Relaxed structures from a DFT study of Si(nPr)Cl3 adsorbed on α-cristobalite SiO2(101) with 2.4 OSiMe3 and 2.4 OH per nm²

They can include metastable forms and reference structures, such as a clean host or a free molecule. Learned potentials proposed many of the starting structures, and made any amorphous part.

A slab (C15Cl3H55O64Si37), relaxed in r2SCAN+rVV10 with the first 40 atoms held:
174
Lattice="12.8567 0 0 -2.0524 12.6918 0 0 0 33" pbc="T T F"
H 7.08 2.814 5
H 3.353 5.987 5
H -0.375 9.16 5
H 8.755 12.333 5
H 1.73 0.184 5.474
H 10.859 3.357 5.474
H 7.132 6.53 5.474
H 3.405 9.703 5.474
O 5.86 1.102 6.332
O 2.133 4.275 6.332
O 11.262 7.448 6.332
O 7.535 10.621 6.332
Si 6.589 2.542 6.355
Si 2.862 5.715 6.355
Si -0.866 8.888 6.355
Si 8.264 12.061 6.355
Si 2.254 0.294 6.843
O 9.267 0.518 6.773
Si 11.383 3.467 6.843
O 5.539 3.691 6.773
Si 7.656 6.64 6.843
O 1.812 6.864 6.773
Si 3.929 9.813 6.843
O 10.941 10.037 6.773
O 0 2.816 6.898
O 9.129 5.989 6.898
O 5.402 9.162 6.898
O 1.675 12.335 6.898
Si 5.232 0.017 7.345
O 2.383 1.84 7.29
Si 1.505 3.19 7.345
O 11.512 5.013 7.29
Si 10.634 6.363 7.345
O 7.785 8.186 7.29
Si 6.907 9.536 7.345
O 4.058 11.358 7.29
O 7.806 2.577 7.414
O 4.078 5.75 7.414
O 0.351 8.923 7.414
O 9.48 12.096 7.414
Si 9.105 1.724 7.832
Si 5.377 4.892 7.846
Si 1.648 8.066 7.841
O 10.411 2.672 7.865
O 6.681 5.846 7.866
O 2.956 9.015 7.866
Si 10.779 11.234 7.855
O -0.774 12.19 7.865
O 5.269 0.636 8.837
O 1.549 3.801 8.846
O 10.675 7.005 8.829
O 6.906 10.152 8.849
O 8.887 1.125 9.306
O 5.186 4.292 9.331
O 1.428 7.471 9.322
O 10.596 10.636 9.346
O 9.623 5.057 10.197
O 2.154 11.38 10.232
Si 4.853 0.169 10.324
O 0.53 1.859 10.271
Si 1.153 3.347 10.346
Si 10.263 6.539 10.318
O 5.883 8.217 10.279
Si 6.51 9.706 10.353
O 11.12 0.586 10.628
Si 9.621 1.162 10.738
O 7.389 3.765 10.724
O 3.638 6.908 10.658
Si 5.874 4.311 10.793
Si 2.14 7.493 10.77
O -0.093 10.097 10.788
Si -1.606 10.66 10.828
O 3.739 1.172 10.923
O 9.158 7.543 10.931
O 0.037 4.346 10.954
O 5.413 10.698 11.014
Si 8.89 4.065 11.248
O 6.141 0.229 11.29
Si 12.574 0.88 11.274
O 9.701 2.67 11.327
O 2.436 3.405 11.324
O 11.556 6.569 11.279
Si 5.101 7.208 11.277
O 7.807 9.759 11.305
Si 1.415 10.398 11.293
O 5.915 5.817 11.395
O 2.219 8.997 11.368
O -1.547 12.171 11.412
O 8.762 0.227 11.716
O 5.022 3.35 11.764
O 1.288 6.56 11.765
O 10.371 9.729 11.811
Si 3.658 2.488 11.861
Si -0.072 5.689 11.851
Si 9.012 8.852 11.879
Si 5.339 12.077 11.868
O 8.938 4.691 12.743
O 12.475 1.51 12.766
O 5.025 7.806 12.783
O 1.479 11.023 12.788
H 12.105 2.393 12.864
H 8.413 5.477 12.921
H 4.619 8.669 12.908
H 1.088 11.891 12.936
O 3.423 2.014 13.38
O -0.305 5.29 13.389
O 8.704 8.379 13.376
O 5.165 11.812 13.444
H 7.819 2.26 13.47
H -0.196 8.378 13.576
H 10.969 7.935 13.807
H 6.149 1.913 13.918
H 3.621 5.083 13.916
H 10.059 0.445 14.095
H -1.166 10.879 14.128
H 6.712 6.127 14.168
H 6.346 9.921 14.212
C 7.184 1.864 14.264
C -0.907 7.931 14.278
H -0.47 12.491 14.33
H 5.112 4.284 14.42
H 0.866 3.513 14.458
Si 7.676 0.121 14.709
C 4.066 4.449 14.688
Si 3.214 2.799 14.841
Si -0.352 6.228 14.771
H 2.033 6.885 14.831
Si 7.973 8.142 14.847
C -1.098 11.733 14.806
H 10.761 12.166 14.905
C 9.523 0.051 14.961
H 8.214 5.638 14.995
C 7.409 6.373 14.975
H 0.955 1.885 15.126
H 7.288 2.536 15.12
C 6.498 9.255 15.06
H 7.83 11.729 15.146
C 1.39 2.885 15.18
H -0.963 8.583 15.152
H 5.586 8.669 15.187
H 0.822 9.81 15.358
H 10.345 5.275 15.486
C 1.337 6.403 15.522
H 4.047 5.011 15.624
H 1.579 11.355 15.605
H 9.799 0.662 15.826
H 1.771 5.457 15.835
C 11.34 5.357 15.926
H 6.849 6.261 15.908
H 6.625 9.873 15.95
H 9.606 9.55 16.046
C 0.852 10.663 16.043
H 3.648 12.159 16.027
H 5.084 1.735 16.093
H 11.698 4.344 16.123
H 3.598 0.79 16.241
C 4.002 1.803 16.194
H 1.2 3.28 16.181
H 10.028 7.845 16.246
C 9.197 8.546 16.19
C -0.533 11.315 16.158
C 4.719 12.22 16.219
H 1.26 7.035 16.41
H 5.051 11.232 16.535
H -1.222 10.614 16.639
H -0.476 12.184 16.822
H 11.255 5.873 16.885
H 6.915 0.215 17.057
H 3.787 2.274 17.158
H 8.684 8.535 17.156
Cl 3.269 9.029 17.414
Si 1.522 10.061 17.651
Cl 0.173 8.799 18.539
Cl 1.865 11.614 18.931

A slab (C15Cl3H55O64Si37), relaxed in r2SCAN+rVV10 with the first 40 atoms held:
174
Lattice="12.8567 0 0 -2.0524 12.6918 0 0 0 33" pbc="T T F"
H 7.08 2.814 5
H 3.353 5.987 5
H -0.375 9.16 5
H 8.755 12.333 5
H 1.73 0.184 5.474
H 10.859 3.357 5.474
H 7.132 6.53 5.474
H 3.405 9.703 5.474
O 5.86 1.102 6.332
O 2.133 4.275 6.332
O 11.262 7.448 6.332
O 7.535 10.621 6.332
Si 6.589 2.542 6.355
Si 2.862 5.715 6.355
Si -0.866 8.888 6.355
Si 8.264 12.061 6.355
Si 2.254 0.294 6.843
O 9.267 0.518 6.773
Si 11.383 3.467 6.843
O 5.539 3.691 6.773
Si 7.656 6.64 6.843
O 1.812 6.864 6.773
Si 3.929 9.813 6.843
O 10.941 10.037 6.773
O 0 2.816 6.898
O 9.129 5.989 6.898
O 5.402 9.162 6.898
O 1.675 12.335 6.898
Si 5.232 0.017 7.345
O 2.383 1.84 7.29
Si 1.505 3.19 7.345
O 11.512 5.013 7.29
Si 10.634 6.363 7.345
O 7.785 8.186 7.29
Si 6.907 9.536 7.345
O 4.058 11.358 7.29
O 7.806 2.577 7.414
O 4.078 5.75 7.414
O 0.351 8.923 7.414
O 9.48 12.096 7.414
Si 9.104 1.724 7.833
Si 5.376 4.892 7.845
Si 1.647 8.067 7.843
O 10.412 2.671 7.865
O 6.682 5.844 7.866
O 2.956 9.014 7.866
Si 10.777 11.235 7.853
O -0.773 12.188 7.866
O 5.267 0.637 8.835
O 1.564 3.802 8.843
O 10.689 6.987 8.838
O 6.915 10.148 8.852
O 8.876 1.134 9.309
O 5.176 4.293 9.329
O 1.425 7.484 9.33
O 10.575 10.636 9.339
O 9.605 5.05 10.202
O 2.149 11.388 10.245
Si 4.85 0.177 10.323
O 0.523 1.859 10.25
Si 1.147 3.347 10.336
Si 10.256 6.527 10.324
O 5.864 8.219 10.258
Si 6.506 9.7 10.354
O 11.11 0.593 10.612
Si 9.611 1.165 10.741
O 7.369 3.757 10.727
O 3.616 6.926 10.689
Si 5.859 4.319 10.793
Si 2.115 7.509 10.788
O -0.107 10.098 10.751
Si -1.619 10.66 10.817
O 3.74 1.189 10.914
O 0.029 4.359 10.915
O 9.15 7.544 10.911
O 5.409 10.7 11.004
O 6.141 0.237 11.282
Si 12.565 0.882 11.256
O 9.681 2.669 11.344
O 2.411 3.401 11.337
Si 8.867 4.062 11.253
O 11.525 6.546 11.321
Si 5.093 7.219 11.272
O 7.789 9.736 11.329
Si 1.384 10.414 11.293
O 5.914 5.831 11.379
O 2.186 9.011 11.398
O -1.558 12.172 11.398
O 8.76 0.221 11.717
O 4.997 3.379 11.774
O 1.26 6.572 11.778
O 10.366 9.728 11.804
Si 3.646 2.496 11.864
Si -0.081 5.671 11.857
Si 9.015 8.839 11.879
Si 5.333 12.075 11.86
O 12.466 1.514 12.743
O 8.895 4.702 12.745
H 12.109 2.402 12.846
O 5.052 7.83 12.774
O 1.386 11.066 12.781
H 8.365 5.489 12.904
H 4.488 8.591 12.941
H 1.051 11.964 12.88
H 7.556 2.255 13.308
O 3.418 1.999 13.375
O -0.279 5.199 13.379
O 8.755 8.346 13.379
O 5.145 11.824 13.438
H 11.033 7.925 13.845
H -0.078 8.169 13.777
H 3.242 5.07 13.935
H 5.968 1.879 13.971
H 6.569 6.275 14.044
C 7.036 1.883 14.193
H 6.16 9.715 14.194
H 7.961 12.168 14.203
H 2.367 8.599 14.274
H 9.906 1.214 14.412
H 4.834 4.449 14.388
C -0.896 7.78 14.394
H 0.727 3.291 14.531
H 3.556 9.881 14.523
Si 7.664 0.19 14.655
C 3.783 4.487 14.687
C 9.532 0.259 14.79
Si 3.124 2.75 14.84
Si -0.546 6.003 14.818
Si 7.997 8.151 14.843
H 0.972 1.597 14.945
C 7.215 6.46 14.905
H 7.22 2.606 14.995
H 10.052 5.017 15.021
H 7.944 5.652 14.996
C 3.082 9.012 14.991
C 6.729 9.477 15.089
C 1.301 2.614 15.164
H 3.847 8.256 15.181
H -0.945 8.386 15.3
H 0.573 10.039 15.251
H 1.801 6.507 15.428
H 7.215 10.391 15.435
H 3.725 5.029 15.633
C 10.947 5.048 15.644
H 1.659 11.352 15.6
H 9.869 0.158 15.825
H 11.285 4.016 15.78
H 6.574 6.405 15.79
C 0.959 6.009 15.91
H 6.024 9.167 15.865
C 1.255 10.423 16.016
H 5.102 1.933 16.135
H 3.747 12.157 16.11
H 3.768 0.776 16.177
C 4.018 1.838 16.19
H 1.063 2.824 16.209
H 1.278 5.017 16.221
C 9.224 8.34 16.226
H 9.756 9.292 16.153
C 4.826 12.27 16.225
H 9.961 7.542 16.277
C 2.379 9.418 16.28
H 5.239 11.308 16.53
H 10.684 5.44 16.628
H 0.707 6.576 16.811
H 1.971 8.53 16.767
H 7.048 0.288 17.039
H 3.102 9.85 16.979
Cl -1.31 12.071 16.978
H 3.695 2.225 17.161
H 8.678 8.347 17.174
Si 0.237 10.837 17.492
Cl -0.563 9.139 18.311
Cl 1.353 11.76 18.931

A slab (C15Cl3H55O64Si37), relaxed in r2SCAN+rVV10 with the first 40 atoms held:
174
Lattice="12.8567 0 0 -2.0524 12.6918 0 0 0 33" pbc="T T F"
H 7.08 2.814 5
H 3.353 5.987 5
H -0.375 9.16 5
H 8.755 12.333 5
H 1.73 0.184 5.474
H 10.859 3.357 5.474
H 7.132 6.53 5.474
H 3.405 9.703 5.474
O 5.86 1.102 6.332
O 2.133 4.275 6.332
O 11.262 7.448 6.332
O 7.535 10.621 6.332
Si 6.589 2.542 6.355
Si 2.862 5.715 6.355
Si -0.866 8.888 6.355
Si 8.264 12.061 6.355
Si 2.254 0.294 6.843
O 9.267 0.518 6.773
Si 11.383 3.467 6.843
O 5.539 3.691 6.773
Si 7.656 6.64 6.843
O 1.812 6.864 6.773
Si 3.929 9.813 6.843
O 10.941 10.037 6.773
O 0 2.816 6.898
O 9.129 5.989 6.898
O 5.402 9.162 6.898
O 1.675 12.335 6.898
Si 5.232 0.017 7.345
O 2.383 1.84 7.29
Si 1.505 3.19 7.345
O 11.512 5.013 7.29
Si 10.634 6.363 7.345
O 7.785 8.186 7.29
Si 6.907 9.536 7.345
O 4.058 11.358 7.29
O 7.806 2.577 7.414
O 4.078 5.75 7.414
O 0.351 8.923 7.414
O 9.48 12.096 7.414
Si 9.105 1.724 7.832
Si 5.377 4.892 7.846
Si 1.648 8.066 7.841
O 10.411 2.672 7.865
O 6.681 5.846 7.866
O 2.956 9.015 7.866
Si 10.779 11.234 7.855
O -0.774 12.19 7.865
O 5.27 0.637 8.836
O 1.549 3.802 8.846
O 10.676 7.005 8.828
O 6.906 10.151 8.849
O 8.887 1.125 9.306
O 5.186 4.293 9.332
O 1.429 7.471 9.322
O 10.595 10.637 9.346
O 9.619 5.062 10.199
O 2.151 11.385 10.232
Si 4.852 0.173 10.324
O 0.528 1.863 10.273
Si 1.151 3.351 10.346
Si 10.261 6.543 10.318
O 5.879 8.221 10.283
Si 6.508 9.708 10.354
O 11.119 0.587 10.629
Si 9.62 1.164 10.738
O 7.388 3.766 10.727
O 3.637 6.908 10.661
Si 5.872 4.313 10.794
Si 2.139 7.495 10.769
O -0.094 10.099 10.789
Si -1.607 10.663 10.828
O 3.738 1.179 10.918
O 0.036 4.353 10.95
O 9.157 7.55 10.925
O 5.412 10.704 11.011
Si 8.888 4.067 11.248
O 6.139 0.233 11.291
Si 12.573 0.882 11.275
O 9.701 2.673 11.325
O 2.433 3.409 11.325
O 11.552 6.573 11.281
Si 5.099 7.21 11.279
O 7.804 9.762 11.309
Si 1.415 10.4 11.292
O 5.916 5.82 11.394
O 2.221 9 11.363
O -1.547 12.174 11.411
O 8.76 0.231 11.717
O 5.019 3.355 11.767
Si -0.074 5.694 11.85
O 1.285 6.567 11.766
O 10.369 9.735 11.813
Si 3.655 2.492 11.86
Si 9.011 8.855 11.879
Si 5.338 12.081 11.867
O 8.938 4.69 12.745
O 12.474 1.51 12.768
O 5.024 7.804 12.787
O 1.481 11.023 12.788
H 12.107 2.394 12.869
H 8.421 5.481 12.924
H 4.621 8.668 12.916
H 1.083 11.886 12.941
O 3.418 2.013 13.377
O -0.308 5.292 13.387
O 8.706 8.378 13.375
O 5.164 11.814 13.443
H 7.814 2.264 13.471
H -0.185 8.377 13.585
H 10.976 7.948 13.817
H 6.145 1.917 13.921
H 3.618 5.078 13.92
H 10.055 0.492 14.101
H -1.122 10.888 14.119
H 6.708 6.127 14.156
H 6.34 9.912 14.204
C 7.18 1.867 14.266
C -0.9 7.934 14.286
H -0.428 12.499 14.344
H 5.11 4.281 14.428
H 0.864 3.511 14.46
Si 7.677 0.124 14.707
C 4.062 4.444 14.693
Si 3.21 2.795 14.84
Si -0.353 6.226 14.772
H 2.036 6.866 14.835
Si 7.973 8.139 14.845
C -1.06 11.735 14.806
H 10.798 12.167 14.899
C 9.525 0.061 14.953
H 8.206 5.634 14.99
C 7.403 6.371 14.965
H 0.95 1.88 15.118
H 7.286 2.538 15.123
C 6.504 9.259 15.06
H 7.842 11.736 15.097
C 1.385 2.879 15.179
H -0.948 8.582 15.163
H 5.592 8.678 15.212
H 0.854 9.804 15.364
H 10.338 5.274 15.478
C 1.334 6.391 15.527
H 4.039 5.005 15.63
H 1.609 11.348 15.633
H 9.798 0.641 15.839
H 1.762 5.443 15.845
C 11.333 5.351 15.92
H 6.838 6.258 15.896
H 6.646 9.892 15.937
H 3.653 12.153 16.026
H 5.081 1.728 16.09
H 11.689 4.336 16.11
H 9.61 9.534 16.053
C 0.876 10.652 16.056
H 3.596 0.78 16.23
C 3.999 1.793 16.19
H 1.194 3.268 16.182
H 10.028 7.827 16.24
C 9.198 8.53 16.19
C -0.51 11.304 16.16
C 4.725 12.216 16.217
H 1.259 7.028 16.411
H 5.061 11.227 16.526
H -1.205 10.599 16.627
H -0.461 12.167 16.833
H 11.247 5.86 16.883
H 6.921 0.206 17.058
H 3.782 2.259 17.155
H 8.685 8.513 17.155
Cl 3.278 9.013 17.447
Si 1.526 10.041 17.669
Cl 0.168 8.769 18.531
Cl 1.851 11.584 18.966
